Relaxed structures from a DFT study of the In vacancy at the perfect screw dislocation in InP (F-43m)

They can include metastable forms and reference structures, such as a clean host or a free molecule. Learned potentials proposed many of the starting structures, and made any amorphous part.

The defect in the dipole's cell (In287P288, net moment 1 μB), relaxed in r2SCAN:
575
Lattice="22.1075 -20.4519 2.0873 21.4886 20.4519 -2.0897 0 0 16.707" pbc="T T T"
In 31.325 10.658 -1.037
P 14.398 9.722 -0.784
P 28.915 9.828 -0.789
In 14.395 7.164 -0.69
P 26.535 6.427 -0.564
P 21.656 9.807 -0.561
In 16.806 10.593 -0.629
In 24.069 10.674 -0.604
P 16.798 13.151 -0.603
In 26.466 14.104 -0.643
P 19.266 6.38 -0.524
In 21.676 7.251 -0.499
P 24.053 13.234 -0.544
In 19.205 14.024 -0.514
In 19.308 3.828 -0.352
P 19.173 16.579 -0.36
P 24.253 3.025 -0.261
In 26.703 3.883 -0.306
In 21.575 17.46 -0.337
In 17.116 0.412 -0.027
In 42.338 0.417 0.019
In 24.254 0.479 0.032
P 21.476 20.006 -0.039
P 14.782 -0.526 0.055
In 6.012 0.496 0.101
In 21.905 -2.964 0.305
P 26.76 -3.79 0.436
In 14.706 -3.067 0.416
P 5.91 3.035 0.411
In 37.404 3.754 0.388
In 29.179 -2.947 0.535
P 35.013 2.835 0.536
P 12.353 -4.037 0.736
In 8.322 3.843 0.68
In 12.288 -6.556 0.813
P 8.326 6.411 0.789
P 31.621 -7.228 0.875
In 32.562 7.27 0.925
P 10.747 9.773 1.031
P 32.559 9.825 1.012
In 10.745 7.205 1.141
P 9.839 -7.236 1.173
In 34.01 -6.359 1.24
P 33.94 -3.753 1.341
P 30.177 6.412 1.265
In 13.167 10.593 1.258
In 27.709 10.687 1.327
P 13.241 2.893 1.388
P 15.623 6.34 1.434
P 27.7 13.256 1.408
P 11.156 -0.609 1.522
In 18.034 7.205 1.545
In 25.31 7.276 1.523
P 18.022 9.764 1.475
P 25.29 9.836 1.472
In 20.432 10.633 1.528
In 15.572 14.012 1.465
P 4.943 -3.787 1.633
In 36.386 -3.013 1.628
In 7.341 -2.875 1.556
In 15.641 3.781 1.599
P 22.895 6.41 1.594
P 20.416 13.19 1.573
In 22.825 14.061 1.563
In 30.629 3.887 1.717
P 22.786 16.615 1.732
P 20.535 2.975 1.762
P 28.062 3.09 1.788
In 22.943 3.855 1.767
P 36.139 -0.475 1.982
In 13.467 0.384 2.011
P 18.224 -0.457 2.127
P 25.514 -0.367 2.142
In 20.617 0.431 2.088
In 38.603 0.388 2.083
In 2.368 0.452 2.072
In 27.914 0.561 2.13
P 7.236 -0.353 2.165
P 20.78 -17.486 2.391
In 23.186 -16.604 2.404
P 23.142 -3.811 2.414
In 18.294 -3.007 2.396
P 15.894 -3.883 2.529
In 25.547 -2.917 2.486
P 38.587 2.927 2.474
In 4.706 3.872 2.517
P 23.169 -14.048 2.558
In 18.317 -13.255 2.589
In 25.577 -13.182 2.644
In 20.734 -9.815 2.613
P 20.739 -7.253 2.564
In 23.146 -6.372 2.581
In 33.421 3.772 2.58
P 15.911 -14.133 2.687
P 18.327 -10.693 2.66
P 25.579 -10.62 2.676
P 27.989 -7.189 2.739
In 15.899 -6.438 2.663
P 30.409 -3.782 2.741
In 11.039 -3.016 2.696
In 27.986 -9.751 2.825
P 9.555 3.125 2.84
In 13.493 -9.841 2.873
P 13.495 -7.287 2.915
In 30.411 -6.361 2.924
P 33.774 6.343 2.938
In 9.484 0.588 3.087
In 31.329 10.67 3.147
P 35.273 -7.297 3.3
In 8.627 -6.33 3.31
P 11.986 6.345 3.281
In 11.993 3.773 3.4
In 28.968 7.247 3.388
P 14.381 9.765 3.39
P 28.92 9.819 3.385
P 8.663 -3.755 3.508
In 32.741 -2.996 3.53
In 14.396 7.199 3.487
In 16.797 10.61 3.545
In 26.462 14.091 3.526
P 26.533 6.426 3.593
P 21.651 9.795 3.614
In 24.064 10.663 3.571
P 16.783 13.171 3.565
P 24.051 13.223 3.631
P 37.652 -3.882 3.679
P 16.873 2.924 3.735
P 19.253 6.36 3.651
In 21.663 7.236 3.671
In 19.195 14.036 3.662
In 3.701 -2.954 3.767
In 40.058 -3.013 3.818
In 19.285 3.803 3.819
In 26.6 3.868 3.777
P 19.156 16.593 3.813
In 21.561 17.471 3.841
P 24.175 3.011 3.859
P 31.079 0.754 4.036
P 39.953 -0.465 4.082
P 3.529 -0.418 4.149
In 42.353 0.417 4.142
P 21.446 20.018 4.135
P 21.845 -0.435 4.18
P 29.176 -0.357 4.25
In 16.911 0.386 4.151
In 5.903 0.454 4.24
In 24.225 0.469 4.171
In 35.009 0.454 4.187
P 14.471 -0.483 4.256
P 24.41 -17.454 4.472
In 19.522 -16.655 4.499
P 19.51 -3.868 4.491
In 21.908 -2.982 4.477
In 19.521 -6.423 4.648
P 26.767 -3.768 4.627
In 14.638 -3.03 4.59
P 5.938 3.017 4.589
In 37.242 3.777 4.557
P 19.531 -14.096 4.664
P 26.794 -14.024 4.738
In 21.941 -13.217 4.651
P 21.948 -10.655 4.703
P 17.118 -7.298 4.735
P 24.363 -7.216 4.689
P 34.754 2.967 4.659
In 14.685 -13.284 4.812
In 17.112 -9.856 4.762
In 24.358 -9.78 4.751
In 26.773 -6.338 4.797
In 29.187 -2.928 4.771
P 32.648 -0.55 4.795
In 29.204 -13.177 4.93
P 14.71 -10.725 4.913
P 29.204 -10.62 4.928
P 12.196 -3.772 4.886
In 8.323 3.959 4.902
In 12.23 -6.368 4.984
P 8.314 6.493 4.979
P 31.629 -7.254 5.055
In 32.499 7.188 5.056
In 31.627 -9.816 5.166
P 10.75 9.787 5.211
P 32.534 9.762 5.186
In 30.198 3.47 5.285
In 10.754 7.222 5.317
P 9.832 -7.212 5.358
In 34.069 -6.53 5.391
P 30.148 6.218 5.388
P 34.111 -3.996 5.465
In 13.17 10.602 5.467
In 27.695 10.683 5.487
P 13.224 2.829 5.599
P 15.615 6.317 5.602
P 18.018 9.759 5.641
P 25.282 9.822 5.645
P 27.679 13.244 5.586
In 7.363 -2.923 5.707
In 18.026 7.196 5.718
In 25.299 7.259 5.678
In 20.43 10.632 5.699
P 20.418 13.193 5.741
In 15.572 14.01 5.651
In 22.829 14.067 5.734
P 4.95 -3.804 5.803
In 36.468 -3.028 5.78
In 15.626 3.75 5.783
P 22.884 6.403 5.766
P 20.523 2.968 5.931
P 27.723 2.987 5.892
In 22.931 3.849 5.926
P 22.798 16.625 5.897
In 9.462 0.549 6.041
P 36.441 -0.478 6.083
P 18.217 -0.476 6.221
In 20.604 0.421 6.219
In 38.806 0.413 6.21
In 27.764 0.468 6.239
P 7.119 -0.416 6.293
P 25.385 -0.432 6.293
In 2.355 0.452 6.277
In 13.364 0.345 6.442
P 20.77 -17.491 6.55
In 23.176 -16.612 6.569
P 23.106 -3.844 6.598
In 18.273 -3.022 6.551
P 38.579 2.942 6.58
P 23.166 -14.056 6.729
P 20.723 -7.27 6.747
P 15.876 -3.909 6.659
In 25.503 -2.961 6.674
In 4.701 3.87 6.665
In 18.302 -13.264 6.769
In 25.574 -13.186 6.819
P 18.315 -10.702 6.844
In 20.723 -9.83 6.793
In 15.884 -6.465 6.821
In 23.129 -6.398 6.761
P 15.887 -14.123 6.881
P 25.571 -10.628 6.85
P 27.98 -7.219 6.911
P 30.417 -3.839 6.924
In 13.463 -9.876 7.005
In 27.984 -9.779 6.995
P 13.472 -7.313 7.01
P 9.547 2.985 6.97
In 33.654 3.784 6.977
In 30.398 -6.397 7.102
In 11.042 -3.126 7.128
P 32.909 -0.642 7.079
P 33.739 6.351 7.112
In 31.312 10.636 7.311
In 28.938 7.22 7.445
P 35.266 -7.288 7.543
In 8.604 -6.352 7.5
In 32.839 -3.15 7.484
P 11.974 6.337 7.454
P 28.904 9.796 7.533
P 11.156 -0.61 7.614
P 31.29 2.959 7.59
In 11.948 3.77 7.553
P 14.398 9.723 7.561
P 8.611 -3.792 7.723
In 14.398 7.164 7.661
In 16.805 10.596 7.721
In 24.065 10.673 7.74
P 16.795 13.156 7.738
In 26.462 14.105 7.703
P 19.261 6.377 7.827
P 26.513 6.411 7.759
In 21.67 7.246 7.847
P 21.652 9.805 7.791
P 24.049 13.234 7.808
In 19.203 14.028 7.836
P 37.652 -3.883 7.881
In 3.715 -2.939 7.934
P 16.901 2.936 7.917
In 40.055 -3.011 8.007
In 19.3 3.824 7.993
In 26.516 3.857 7.959
P 19.174 16.585 7.985
In 21.576 17.465 8.013
In 35.123 0.36 8.134
P 24.109 2.995 8.051
P 39.953 -0.463 8.301
P 3.611 -0.399 8.322
In 17.113 0.406 8.321
In 42.346 0.421 8.339
In 24.168 0.452 8.34
P 21.474 20.013 8.296
P 14.78 -0.532 8.406
P 21.776 -0.44 8.36
P 28.915 -0.432 8.37
In 6.014 0.495 8.452
P 24.402 -17.451 8.641
In 19.513 -16.639 8.646
In 31.243 0.573 8.581
P 19.474 -3.868 8.665
In 21.874 -2.986 8.651
P 19.537 -14.089 8.836
In 21.946 -13.221 8.823
In 19.5 -6.425 8.824
P 26.744 -3.818 8.797
In 14.7 -3.075 8.767
P 5.911 3.034 8.762
In 37.387 3.758 8.751
P 26.795 -14.024 8.913
P 21.946 -10.663 8.879
In 17.092 -9.855 8.94
In 24.354 -9.794 8.929
P 17.092 -7.294 8.914
P 24.351 -7.237 8.866
In 29.151 -2.932 8.915
P 34.986 2.849 8.909
In 14.662 -13.262 8.996
In 26.759 -6.371 8.972
In 8.323 3.841 9.032
In 29.2 -13.158 9.14
P 14.676 -10.696 9.092
P 29.207 -10.602 9.118
P 12.348 -4.047 9.088
P 8.326 6.408 9.142
P 31.63 -7.238 9.241
In 12.281 -6.568 9.164
In 32.544 7.237 9.251
In 31.636 -9.806 9.352
P 10.749 9.764 9.387
P 32.546 9.799 9.368
P 9.834 -7.254 9.527
In 10.745 7.199 9.497
In 34.033 -6.401 9.597
In 30.12 3.972 9.648
P 30.11 6.5 9.583
In 13.174 10.572 9.615
In 27.704 10.687 9.645
P 34.011 -3.815 9.692
P 13.247 2.891 9.746
P 15.626 6.34 9.789
In 25.3 7.276 9.845
P 18.021 9.764 9.828
P 25.287 9.835 9.817
P 27.698 13.256 9.751
In 15.581 13.995 9.82
In 7.338 -2.877 9.909
P 11.158 -0.61 9.877
P 22.888 6.406 9.945
In 18.038 7.203 9.901
In 20.433 10.632 9.882
P 20.411 13.192 9.926
In 22.822 14.062 9.917
P 4.938 -3.785 9.986
In 36.441 -3.033 9.972
P 27.749 3.017 10.044
In 15.649 3.779 9.959
P 20.504 2.966 10.122
In 22.902 3.852 10.122
P 22.779 16.618 10.088
P 36.282 -0.486 10.277
In 13.471 0.381 10.366
In 20.597 0.423 10.445
In 38.711 0.394 10.4
In 2.369 0.454 10.418
In 27.725 0.464 10.419
P 18.207 -0.466 10.483
P 7.231 -0.355 10.52
P 25.353 -0.419 10.47
P 20.768 -17.482 10.705
In 23.178 -16.604 10.739
In 18.283 -3.016 10.749
P 23.098 -3.841 10.763
In 25.496 -2.957 10.828
P 38.65 2.932 10.794
P 23.167 -14.05 10.907
In 18.312 -13.259 10.943
P 20.721 -7.269 10.916
In 23.126 -6.395 10.931
P 15.884 -3.892 10.883
In 4.704 3.872 10.864
P 15.904 -14.132 11.039
In 25.576 -13.185 10.994
P 18.317 -10.699 11.012
P 25.58 -10.623 11.029
In 20.725 -9.828 10.965
In 15.89 -6.448 11.016
In 11.04 -3.019 11.049
P 27.997 -7.193 11.092
P 30.455 -3.771 11.092
In 33.781 3.792 11.107
In 13.479 -9.854 11.227
In 27.988 -9.753 11.177
P 9.555 3.122 11.195
P 13.486 -7.298 11.269
In 30.416 -6.346 11.28
P 33.783 6.356 11.281
In 9.481 0.585 11.441
In 31.296 0.605 11.476
In 31.334 10.678 11.495
P 11.987 6.341 11.637
P 35.286 -7.324 11.664
In 8.627 -6.332 11.658
P 31.36 3.141 11.714
In 28.904 7.322 11.706
P 28.908 9.873 11.73
In 11.993 3.769 11.755
In 14.399 7.193 11.845
P 14.383 9.758 11.753
P 8.663 -3.756 11.86
In 32.843 -3.052 11.853
P 26.506 6.447 11.942
In 16.799 10.606 11.902
In 24.069 10.66 11.923
P 16.783 13.167 11.929
In 26.464 14.086 11.876
P 37.678 -3.9 12.037
P 19.261 6.36 12.01
In 21.674 7.233 12.032
P 21.655 9.793 11.969
P 24.051 13.22 11.983
In 19.193 14.036 12.021
In 3.695 -2.953 12.122
P 16.883 2.926 12.101
In 26.525 3.895 12.105
In 40.076 -3.015 12.176
P 24.132 3.009 12.228
In 19.298 3.803 12.197
P 19.151 16.593 12.183
In 21.556 17.473 12.204
P 39.994 -0.465 12.436
P 3.518 -0.416 12.504
P 21.817 -0.441 12.547
P 29.076 -0.338 12.51
In 16.918 0.388 12.515
In 35.311 0.393 12.505
In 42.386 0.422 12.496
In 24.188 0.466 12.533
P 21.439 20.02 12.51
P 14.476 -0.481 12.614
In 5.894 0.454 12.594
P 24.407 -17.451 12.81
In 19.569 -16.644 12.833
P 19.5 -3.87 12.847
In 21.897 -2.987 12.832
In 14.641 -3.027 12.946
P 33.013 -0.635 12.948
P 5.931 3.018 12.941
In 37.456 3.795 12.939
P 19.545 -14.087 13.013
In 21.952 -13.211 13.003
P 24.356 -7.221 13.038
In 19.517 -6.424 13.002
P 26.745 -3.787 12.958
In 29.139 -2.874 13.04
P 26.793 -14.024 13.089
P 21.949 -10.652 13.055
In 17.115 -9.853 13.116
In 24.359 -9.782 13.103
P 17.115 -7.297 13.09
In 26.765 -6.349 13.142
P 35.065 2.897 13.087
In 14.709 -13.273 13.166
P 12.199 -3.768 13.24
In 29.203 -13.18 13.283
P 14.712 -10.719 13.269
P 29.202 -10.623 13.282
In 12.232 -6.363 13.336
In 8.319 3.957 13.254
P 8.312 6.491 13.333
P 31.63 -7.262 13.408
In 32.566 7.23 13.427
In 31.624 -9.822 13.519
P 32.553 9.796 13.538
P 10.749 9.783 13.565
P 9.834 -7.206 13.71
In 10.752 7.219 13.67
In 34.078 -6.579 13.761
P 34.138 -4.058 13.831
In 30.117 3.947 13.824
P 30.131 6.486 13.766
In 13.168 10.593 13.833
In 27.696 10.69 13.859
P 27.682 13.25 13.944
P 13.224 2.83 13.955
P 15.617 6.317 13.96
P 18.021 9.758 13.999
P 25.286 9.826 14.006
In 15.571 13.996 14.021
In 36.492 -3.085 14.148
In 7.362 -2.922 14.058
In 15.627 3.751 14.142
P 22.9 6.404 14.134
In 18.029 7.197 14.075
In 25.31 7.265 14.055
In 20.433 10.631 14.054
P 20.421 13.191 14.096
In 22.832 14.065 14.088
P 4.949 -3.807 14.155
P 27.749 3.059 14.21
P 20.561 2.977 14.313
In 22.98 3.852 14.337
P 22.799 16.623 14.253
In 9.458 0.548 14.394
P 36.567 -0.541 14.487
In 27.768 0.519 14.519
P 18.232 -0.466 14.588
P 7.113 -0.415 14.646
P 25.409 -0.403 14.646
In 20.622 0.43 14.603
In 38.901 0.405 14.596
In 2.351 0.452 14.641
In 13.364 0.348 14.797
P 20.799 -17.485 14.896
In 23.198 -16.606 14.919
P 23.12 -3.824 14.95
In 18.283 -3.012 14.912
P 15.885 -3.897 15.017
In 25.522 -2.946 15.009
P 38.692 2.932 14.978
In 4.701 3.871 15.021
P 23.175 -14.049 15.083
In 18.336 -13.239 15.123
In 20.738 -9.812 15.146
P 20.734 -7.254 15.1
In 23.14 -6.381 15.112
P 15.929 -14.103 15.232
In 25.581 -13.179 15.173
P 18.331 -10.681 15.197
P 25.576 -10.621 15.204
In 15.895 -6.452 15.177
P 30.395 -3.816 15.217
P 33.006 -0.651 15.185
In 33.814 3.78 15.25
In 27.988 -9.773 15.349
P 27.98 -7.212 15.26
P 9.541 2.985 15.323
In 13.484 -9.851 15.363
P 13.482 -7.293 15.365
In 30.394 -6.379 15.438
In 11.044 -3.122 15.481
P 33.773 6.353 15.471
In 32.815 -3.16 15.784
P 11.971 6.337 15.807
P 35.264 -7.299 15.923
In 8.606 -6.345 15.852
P 31.377 3.165 15.885
In 11.942 3.771 15.906
In 28.944 7.266 15.926
P 11.156 -0.606 15.967
In 31.042 0.718 15.951
P 8.613 -3.786 16.074
P 37.642 -3.9 16.274
In 3.716 -2.942 16.289
P 16.908 2.941 16.273
In 40.042 -3.016 16.381
In 35.191 0.39 16.441
P 39.945 -0.474 16.725
P 3.61 -0.401 16.682
P 21.846 -0.413 16.73
P 28.962 -0.408 16.711
P 24.402 -17.449 17.003
In 19.595 -16.628 17.018
P 19.501 -3.849 17.022
P 19.559 -14.076 17.192
In 21.963 -13.205 17.179
P 21.958 -10.648 17.233
P 24.362 -7.218 17.218
In 19.516 -6.408 17.18
P 26.796 -14.021 17.269
In 14.692 -13.249 17.348
In 17.108 -9.84 17.296
In 24.365 -9.778 17.283
P 17.108 -7.278 17.27
In 26.77 -6.352 17.321
P 14.693 -10.683 17.445
In 29.2 -13.154 17.494
P 29.207 -10.598 17.472
In 31.635 -9.799 17.7
